Relaxed structures from a DFT study of these cases:
- interstitial N in Pd (Fm-3m)
- a neutral Pd vacancy in Pd (Fm-3m)
- N trapped at a vacancy in Pd (Fm-3m)
- N migration by the interstitial mechanism in Pd (Fm-3m)

They can include metastable forms, forms that only their symmetry keeps from distorting, and reference structures, such as a clean host or a free molecule. Many lattices were held, and may come from another functional. Learned potentials proposed many of the starting structures, and made any amorphous part.

A supercell (1 N and 108 Pd atoms), relaxed in r2SCAN:
109
Lattice="0 -11.7444 0 -11.7444 0 0 0 0 -11.7444" pbc="T T T"
N -9.786 -9.788 -9.79
Pd -7.761 -9.788 -9.786
Pd -3.915 -9.788 -9.787
Pd -0.07 -9.788 -9.786
Pd -9.787 -7.761 -9.787
Pd -5.858 -7.816 -9.787
Pd -1.972 -7.816 -9.787
Pd -7.815 -5.858 -9.787
Pd -3.915 -5.863 -9.787
Pd -0.014 -5.858 -9.787
Pd -9.787 -3.915 -9.787
Pd -5.862 -3.915 -9.787
Pd -1.967 -3.915 -9.787
Pd -7.815 -1.973 -9.787
Pd -3.915 -1.968 -9.787
Pd -0.014 -1.972 -9.787
Pd -9.787 -0.07 -9.787
Pd -5.857 -0.015 -9.787
Pd -1.972 -0.015 -9.787
Pd -9.787 -9.788 -7.76
Pd -5.857 -9.788 -7.814
Pd -1.972 -9.788 -7.815
Pd -7.799 -7.8 -7.799
Pd -3.915 -7.826 -7.825
Pd -0.03 -7.799 -7.799
Pd -9.787 -5.858 -7.815
Pd -5.862 -5.862 -7.825
Pd -1.968 -5.862 -7.825
Pd -7.825 -3.915 -7.825
Pd -3.915 -3.916 -7.822
Pd -0.004 -3.915 -7.825
Pd -9.787 -1.973 -7.815
Pd -5.861 -1.969 -7.825
Pd -1.968 -1.969 -7.825
Pd -7.798 -0.032 -7.798
Pd -3.915 -0.005 -7.825
Pd -0.03 -0.032 -7.798
Pd -7.815 -9.788 -5.857
Pd -3.915 -9.788 -5.862
Pd -0.014 -9.788 -5.858
Pd -9.787 -7.816 -5.857
Pd -5.862 -7.826 -5.862
Pd -1.968 -7.826 -5.862
Pd -7.825 -5.862 -5.862
Pd -3.915 -5.869 -5.868
Pd -0.004 -5.862 -5.861
Pd -9.787 -3.915 -5.862
Pd -5.868 -3.916 -5.868
Pd -1.961 -3.916 -5.868
Pd -7.825 -1.969 -5.861
Pd -3.915 -1.962 -5.868
Pd -0.004 -1.969 -5.861
Pd -9.787 -0.015 -5.857
Pd -5.861 -0.005 -5.861
Pd -1.968 -0.005 -5.861
Pd -9.787 -9.788 -3.915
Pd -5.862 -9.788 -3.915
Pd -1.967 -9.788 -3.915
Pd -7.825 -7.826 -3.915
Pd -3.915 -7.823 -3.915
Pd -0.004 -7.826 -3.915
Pd -9.787 -5.863 -3.915
Pd -5.868 -5.869 -3.915
Pd -1.961 -5.869 -3.915
Pd -7.822 -3.916 -3.915
Pd -3.915 -3.916 -3.915
Pd -0.008 -3.915 -3.915
Pd -9.787 -1.968 -3.914
Pd -5.868 -1.962 -3.915
Pd -1.961 -1.962 -3.915
Pd -7.825 -0.005 -3.915
Pd -3.915 -0.008 -3.915
Pd -0.004 -0.005 -3.915
Pd -7.815 -9.788 -1.972
Pd -3.915 -9.788 -1.967
Pd -0.014 -9.788 -1.972
Pd -9.787 -7.816 -1.972
Pd -5.862 -7.826 -1.968
Pd -1.968 -7.826 -1.968
Pd -7.825 -5.862 -1.968
Pd -3.915 -5.869 -1.961
Pd -0.004 -5.862 -1.968
Pd -9.787 -3.915 -1.967
Pd -5.868 -3.916 -1.962
Pd -1.961 -3.916 -1.961
Pd -7.825 -1.969 -1.968
Pd -3.914 -1.962 -1.961
Pd -0.004 -1.969 -1.968
Pd -9.787 -0.015 -1.972
Pd -5.861 -0.005 -1.968
Pd -1.968 -0.005 -1.968
Pd -9.787 -9.788 -0.07
Pd -5.858 -9.788 -0.014
Pd -1.972 -9.788 -0.014
Pd -7.799 -7.799 -0.031
Pd -3.915 -7.826 -0.004
Pd -0.031 -7.799 -0.031
Pd -9.787 -5.858 -0.015
Pd -5.861 -5.862 -0.005
Pd -1.968 -5.862 -0.004
Pd -7.825 -3.915 -0.004
Pd -3.915 -3.916 -0.008
Pd -0.004 -3.916 -0.004
Pd -9.787 -1.973 -0.014
Pd -5.861 -1.969 -0.005
Pd -1.968 -1.969 -0.004
Pd -7.798 -0.032 -0.031
Pd -3.915 -0.005 -0.004
Pd -0.031 -0.031 -0.031

A supercell (1 N and 108 Pd atoms), relaxed in r2SCAN:
109
Lattice="0 -11.7444 0 -11.7444 0 0 0 0 -11.7444" pbc="T T T"
Pd -7.724 -9.895 -9.894
Pd -9.894 -7.724 -9.893
Pd -3.911 -9.791 -9.79
Pd -0.024 -9.8 -9.799
Pd -5.847 -7.818 -9.799
Pd -1.959 -7.827 -9.79
Pd -3.906 -5.862 -9.79
Pd -7.818 -5.847 -9.8
Pd -0.039 -5.834 -9.8
Pd -9.79 -3.912 -9.79
Pd -5.863 -3.907 -9.79
Pd -1.968 -3.904 -9.794
Pd -7.827 -1.959 -9.79
Pd -3.903 -1.969 -9.794
Pd -0.009 -1.966 -9.79
Pd -9.801 -0.024 -9.801
Pd -5.832 -0.039 -9.799
Pd -1.964 -0.01 -9.79
N -8.807 -8.81 -8.808
Pd -5.847 -9.799 -7.817
Pd -1.959 -9.79 -7.827
Pd -3.911 -7.827 -7.826
Pd -0.024 -7.816 -7.817
Pd -1.965 -5.862 -7.827
Pd -9.8 -5.848 -7.817
Pd -5.833 -5.834 -7.818
Pd -7.827 -3.913 -7.827
Pd -3.904 -3.904 -7.823
Pd -0.009 -3.907 -7.827
Pd -9.789 -1.959 -7.828
Pd -5.863 -1.965 -7.827
Pd -1.968 -1.969 -7.823
Pd -7.817 -0.023 -7.818
Pd -3.906 -0.01 -7.827
Pd -0.039 -0.04 -7.817
Pd -9.894 -9.894 -7.724
Pd -7.724 -7.721 -7.723
Pd -3.906 -9.79 -5.863
Pd -1.964 -7.827 -5.863
Pd -3.904 -5.863 -5.863
Pd -0.005 -5.866 -5.867
Pd -9.789 -3.907 -5.863
Pd -5.863 -3.904 -5.864
Pd -1.959 -3.914 -5.865
Pd -7.827 -1.965 -5.863
Pd -3.914 -1.959 -5.866
Pd -0.009 -1.969 -5.863
Pd -5.866 -0.005 -5.867
Pd -1.968 -0.009 -5.863
Pd -7.817 -9.8 -5.848
Pd -0.038 -9.8 -5.834
Pd -9.799 -7.817 -5.848
Pd -5.834 -7.817 -5.834
Pd -7.817 -5.833 -5.833
Pd -9.8 -0.039 -5.833
Pd -9.789 -9.79 -3.913
Pd -5.863 -9.79 -3.907
Pd -1.968 -9.794 -3.904
Pd -7.827 -7.827 -3.913
Pd -3.904 -7.824 -3.904
Pd -0.009 -7.827 -3.908
Pd -9.789 -5.863 -3.908
Pd -5.863 -5.863 -3.904
Pd -1.958 -5.865 -3.914
Pd -7.822 -3.903 -3.904
Pd -3.912 -3.912 -3.912
Pd -0.007 -3.914 -3.914
Pd -9.793 -1.969 -3.904
Pd -5.865 -1.958 -3.914
Pd -1.961 -1.961 -3.912
Pd -7.827 -0.01 -3.907
Pd -3.914 -0.007 -3.914
Pd -0.009 -0.01 -3.904
Pd -7.827 -9.79 -1.96
Pd -3.904 -9.794 -1.968
Pd -0.01 -9.79 -1.966
Pd -9.79 -7.827 -1.96
Pd -5.863 -7.827 -1.965
Pd -1.968 -7.823 -1.969
Pd -7.827 -5.862 -1.965
Pd -3.914 -5.866 -1.958
Pd -0.009 -5.863 -1.969
Pd -9.793 -3.904 -1.968
Pd -5.865 -3.914 -1.958
Pd -1.961 -3.912 -1.96
Pd -7.822 -1.968 -1.968
Pd -3.912 -1.961 -1.961
Pd -0.007 -1.959 -1.959
Pd -9.79 -0.01 -1.965
Pd -5.863 -0.009 -1.968
Pd -1.959 -0.007 -1.959
Pd -9.801 -9.8 -0.025
Pd -5.833 -9.799 -0.038
Pd -1.964 -9.79 -0.01
Pd -7.819 -7.817 -0.025
Pd -3.906 -7.827 -0.011
Pd -0.039 -7.817 -0.039
Pd -5.867 -5.868 -0.004
Pd -1.968 -5.863 -0.009
Pd -9.8 -5.834 -0.039
Pd -7.827 -3.907 -0.01
Pd -3.914 -3.914 -0.007
Pd -0.009 -3.904 -0.009
Pd -9.79 -1.965 -0.01
Pd -5.863 -1.968 -0.009
Pd -1.958 -1.959 -0.007
Pd -7.817 -0.039 -0.039
Pd -3.904 -0.009 -0.009
Pd -0.006 -0.006 -0.006

A supercell (1 N and 107 Pd atoms), relaxed in r2SCAN:
108
Lattice="0 -11.7444 0 -11.7444 0 0 0 0 -11.7444" pbc="T T T"
Pd -9.777 -9.778 -11.713
Pd -5.873 -9.782 -11.737
Pd -1.968 -9.777 -11.713
Pd -7.818 -7.818 -11.737
Pd -3.928 -7.818 -11.737
Pd 0 -7.817 -11.727
Pd -9.781 -5.873 -11.737
Pd -5.873 -5.873 -11.736
Pd -1.964 -5.873 -11.737
Pd -7.818 -3.928 -11.737
Pd -3.928 -3.928 -11.736
Pd 0 -3.929 -11.727
Pd -9.777 -1.968 -11.713
Pd -5.873 -1.964 -11.737
Pd -1.969 -1.969 -11.712
Pd -7.817 -0.001 -11.727
Pd -3.929 -0.001 -11.727
Pd -7.831 -9.793 -9.784
Pd -3.915 -9.792 -9.783
Pd 0 -9.821 -9.831
Pd -9.792 -7.831 -9.784
Pd -5.873 -7.831 -9.777
Pd -1.953 -7.831 -9.784
Pd -7.831 -5.873 -9.777
Pd -3.915 -5.873 -9.777
Pd 0 -5.873 -9.774
Pd -9.792 -3.915 -9.784
Pd -5.873 -3.915 -9.777
Pd -1.953 -3.915 -9.783
Pd -7.831 -1.953 -9.784
Pd -3.915 -1.953 -9.783
Pd 0 -1.925 -9.831
Pd -9.821 -0.001 -9.831
Pd -5.873 0 -9.774
Pd -1.925 0 -9.831
Pd -9.796 -9.797 -7.85
Pd -1.949 -9.796 -7.851
Pd -9.796 -1.949 -7.851
Pd -1.949 -1.949 -7.851
Pd -5.873 -9.785 -7.829
Pd -7.834 -7.834 -7.831
Pd -3.911 -7.834 -7.831
Pd 0 -7.83 -7.839
Pd -9.784 -5.873 -7.829
Pd -5.873 -5.873 -7.825
Pd -1.961 -5.873 -7.829
Pd -7.834 -3.911 -7.831
Pd -3.911 -3.911 -7.831
Pd 0 -3.916 -7.839
Pd -5.873 -1.961 -7.829
Pd -7.83 -0.001 -7.839
Pd -3.916 -0.001 -7.839
Pd -0.001 -0.001 -7.847
Pd -7.829 -9.788 -5.881
Pd -3.917 -9.788 -5.881
Pd -0.001 -9.775 -5.892
Pd -9.788 -7.829 -5.881
Pd -5.872 -7.831 -5.874
Pd -1.957 -7.829 -5.881
Pd -7.831 -5.873 -5.874
Pd -3.914 -5.873 -5.874
Pd -0.001 -5.873 -5.879
Pd -9.788 -3.917 -5.881
Pd -5.873 -3.914 -5.874
Pd -1.957 -3.917 -5.881
Pd -7.829 -1.958 -5.881
Pd -3.917 -1.958 -5.881
Pd -0.001 -1.971 -5.893
Pd -9.775 -0.001 -5.892
Pd -5.872 -0.001 -5.879
Pd -1.971 -0.001 -5.893
Pd -0.002 -0.001 -3.996
Pd -9.768 -9.768 -3.927
Pd -5.872 -9.79 -3.914
Pd -1.978 -9.768 -3.926
Pd -7.826 -7.826 -3.915
Pd -3.919 -7.826 -3.914
Pd -0.001 -7.831 -3.914
Pd -9.79 -5.873 -3.914
Pd -5.873 -5.873 -3.923
Pd -1.955 -5.873 -3.914
Pd -7.826 -3.919 -3.915
Pd -3.919 -3.92 -3.914
Pd -0.001 -3.914 -3.914
Pd -9.768 -1.978 -3.927
Pd -5.872 -1.955 -3.914
Pd -1.978 -1.978 -3.927
Pd -7.831 -0.001 -3.914
Pd -3.914 -0.001 -3.914
N 0 0 -2.056
Pd -5.873 -7.826 -1.959
Pd -7.825 -5.873 -1.959
Pd -3.92 -5.873 -1.959
Pd 0 -5.873 -1.953
Pd -5.873 -3.92 -1.959
Pd -5.873 -0.001 -1.953
Pd -7.825 -9.782 -1.946
Pd -3.92 -9.782 -1.946
Pd 0 -9.763 -1.889
Pd -9.782 -7.825 -1.946
Pd -1.963 -7.825 -1.946
Pd -9.782 -3.92 -1.946
Pd -1.964 -3.921 -1.946
Pd -7.825 -1.964 -1.946
Pd -3.921 -1.964 -1.946
Pd -0.001 -1.984 -1.888
Pd -9.762 -0.001 -1.89
Pd -1.983 -0.001 -1.887
